Relaxed surfaces of Hg2WO4 (C2/c)

Miller indices refer to the conventional cell with roughly a = 8.8 Å, b = 11.6 Å, c = 5.0 Å, beta = 115.0°. A slab's termination, or an adsorbate's site, needn't be the most stable one. Unless it was free, the lattice is the bulk crystal's, which may come from another functional.

A (010) slab (8 Hg, 16 O and 4 W atoms), relaxed in r2SCAN+U:
28
Lattice="4.9404 0 0 -1.2314 7.972 0 0 0 25.0502" pbc="T T F"
O 4.454 1.152 7.363
O 1.726 6.82 7.363
Hg 1.053 2.773 8.276
Hg 0.185 5.199 8.276
W 3.705 0 8.443
O 2.206 1.057 9.032
O -0.967 6.915 9.032
O 4.695 1.068 10.173
O 1.484 6.904 10.173
W 1.235 0 10.739
Hg 3.66 2.843 10.908
Hg 2.519 5.129 10.908
O 2.013 1.132 11.844
O -0.774 6.84 11.844
O -0.158 2.854 13.206
O 1.397 5.118 13.206
Hg 3.135 1.143 14.142
Hg 3.045 6.829 14.142
W 0.619 3.986 14.311
O 2.1 2.918 14.877
O 4.08 5.054 14.877
O -0.352 2.929 16.018
O 1.591 5.043 16.018
W 3.09 3.986 16.607
Hg 0.801 1.213 16.774
Hg 0.438 6.759 16.774
O 2.341 2.834 17.687
O 3.838 5.138 17.687

A (22-1) slab (16 Hg, 32 O and 8 W atoms), relaxed in r2SCAN+U:
56
Lattice="7.2976 0 0 2.7859 9.6893 0 0 0 27.5143" pbc="T T F"
O 6.617 8.355 7.351
O 1.233 3.818 8.142
O 3.518 5.375 8.331
Hg 1.004 1.733 8.559
O 8.912 7.29 8.708
Hg 5.639 4.204 8.808
O 7.015 5.855 8.817
Hg 3.008 8.967 8.786
W 1.861 5.366 8.893
W 6.792 7.796 8.955
Hg 4.844 1.795 9.25
O 5.109 7.796 9.543
O 7.479 9.395 9.768
O 2.673 2.036 10.602
O 1.975 5.045 10.611
O 7.365 7.368 11.191
O 9.72 8.965 11.386
Hg 7.123 5.346 11.947
W 8.035 8.989 11.9
O 4.977 1.205 11.999
Hg 4.501 7.643 11.963
O 5.84 9.387 12.179
W 2.778 1.581 12.3
Hg 6.271 2.951 12.259
Hg 3.589 5.311 12.513
O 1.085 1.622 12.795
O 3.45 3.189 13.075
O 8.147 8.55 13.604
O 8.724 5.482 13.911
O 3.337 1.153 14.439
O 5.702 2.72 14.719
Hg 5.984 8.72 15.001
W 4.009 2.761 15.214
Hg 0.517 1.391 15.256
O 3.733 4.644 15.335
O 1.81 3.137 15.515
W 1.538 5.043 15.615
Hg 5.072 6.388 15.551
Hg 9.748 8.685 15.567
O 7.151 5.067 16.128
O 2.208 6.663 16.323
O 4.115 2.306 16.913
O 7.598 8.987 16.904
O 2.094 4.636 17.746
O 4.465 6.236 17.971
Hg 1.943 2.547 18.264
W 2.781 6.235 18.56
W 7.713 8.665 18.621
Hg 1.148 0.139 18.706
Hg 6.565 5.064 18.728
O 2.559 8.176 18.698
O 7.959 6.742 18.806
Hg 5.784 2.609 18.955
O 6.056 8.656 19.183
O 5.554 0.525 19.373
O 2.956 5.676 20.163

A (24-1) slab (20 Hg, 40 O and 10 W atoms), relaxed in r2SCAN+U with the first 28 atoms held:
70
Lattice="9.7973 0 0 -1.0371 10.0283 0 0 0 28.0663" pbc="T T F"
O 8.159 7.413 11.885
O 3.981 0.086 12.04
Hg -0.047 2.023 12.025
W 9.1 5.756 12.029
O 0.953 6.361 12.134
O 5.771 8.686 12.143
Hg 8.633 9.507 12.28
Hg 3.072 5.893 13.451
O 5.934 6.715 13.589
O 0.954 9.04 13.598
Hg 2.991 3.349 13.707
O 8.761 5.286 13.692
W 2.604 9.645 13.702
O 3.546 7.988 13.846
O 5.77 0.07 14.22
O 0.555 2.772 14.375
Hg 6.324 4.71 14.36
W 5.674 8.442 14.364
O 3.381 1.344 14.478
O 7.324 9.047 14.468
Hg 6.243 2.165 14.615
Hg -0.354 8.58 15.786
O 8.362 1.697 15.933
O 2.508 9.401 15.924
W 0.215 2.303 16.037
Hg -0.435 6.035 16.042
O 5.334 7.972 16.026
O 1.156 0.646 16.181
O -0.04 4.894 7.328
Hg 0.241 0.559 8.849
O 7.928 3.628 8.898
W -0.265 4.359 8.933
O 0.716 2.623 9.002
O 2.908 1.267 9.055
Hg 8.672 8.043 9.144
O 1.825 4.654 9.477
Hg 2.314 9.286 9.643
O 4.318 3.565 9.727
O 6.367 7.477 9.729
W 2.69 2.939 9.802
O -0.58 6.05 9.792
Hg 2.353 6.72 9.838
Hg 6.537 3.181 10.711
O -0.397 4.038 11.263
O 4.364 6.347 11.252
Hg 6.415 0.698 11.446
W 6.025 6.939 11.36
O 2.378 2.595 11.491
O 6.975 5.296 11.475
O 2.341 2.762 16.591
O 6.937 5.464 16.575
Hg 2.901 7.361 16.62
W 3.29 1.119 16.706
O 4.952 1.712 16.814
O -0.085 4.02 16.804
Hg 2.778 4.877 17.355
Hg 6.962 1.338 18.229
O 2.948 0.582 18.337
O 0.098 2.009 18.274
O 4.997 4.493 18.34
W 6.625 5.119 18.265
Hg 5.964 8.801 18.423
O 7.491 3.405 18.59
Hg 0.643 0.016 18.922
O 6.407 6.792 19.012
W -0.217 3.699 19.134
O 8.6 5.436 19.064
O 1.387 4.43 19.168
Hg -0.723 7.5 19.217
O 9.356 3.164 20.738

A (13-1) slab (16 Hg, 32 O and 8 W atoms), relaxed in r2SCAN+U:
56
Lattice="8.0665 0 0 -2.902 9.3577 0 0 0 27.0075" pbc="T T F"
Hg -0.214 4.225 7.28
Hg 1.935 2.866 7.404
O 6.193 5.479 7.386
O 3.624 1.697 7.721
O 4.089 6.929 8.449
O 3.863 4.145 8.466
W 5.041 5.523 8.804
W 4.674 2.195 9.156
O 5.684 0.771 9.272
O 6.068 3.48 9.312
Hg 0.131 7.322 10.007
O -1.734 6.165 10.083
Hg 2.633 7.93 10.158
O -1.328 9.302 10.432
Hg -0.171 3.603 10.542
O 3.694 2.221 10.612
O 4.184 5.316 10.771
Hg 2.237 4.358 10.953
O 4.476 7.934 11.453
O 7.6 1.401 11.581
W -2.352 9.333 11.841
W 5.421 5.985 12.087
O 6.414 4.552 12.367
O -1.408 7.364 12.476
O 1.82 0.636 13.126
Hg 3.73 1.631 13.098
Hg 6.151 2.283 13.532
O 2.302 3.758 13.511
O 4.371 5.991 13.496
Hg 0.522 7.466 13.476
Hg 2.943 8.118 13.91
O 4.853 9.113 13.882
O 0.015 2.384 14.532
O 0.259 5.196 14.64
W 1.252 3.763 14.921
W 0.959 0.416 15.167
O -0.927 8.347 15.427
O 2.196 1.815 15.554
Hg 4.435 5.39 16.055
O 2.489 4.433 16.237
O 2.979 7.528 16.395
Hg -1.222 6.146 16.465
O -0.066 0.447 16.576
Hg 4.04 1.819 16.849
O 0.34 3.584 16.925
Hg 6.542 2.427 17
O 0.604 6.268 17.696
O 0.988 8.978 17.735
W 1.999 7.553 17.851
W 1.632 4.225 18.204
O 2.81 5.604 18.541
O 2.584 2.82 18.559
O 3.049 8.052 19.287
O 0.48 4.269 19.621
Hg 4.738 6.883 19.604
Hg -1.18 5.524 19.728
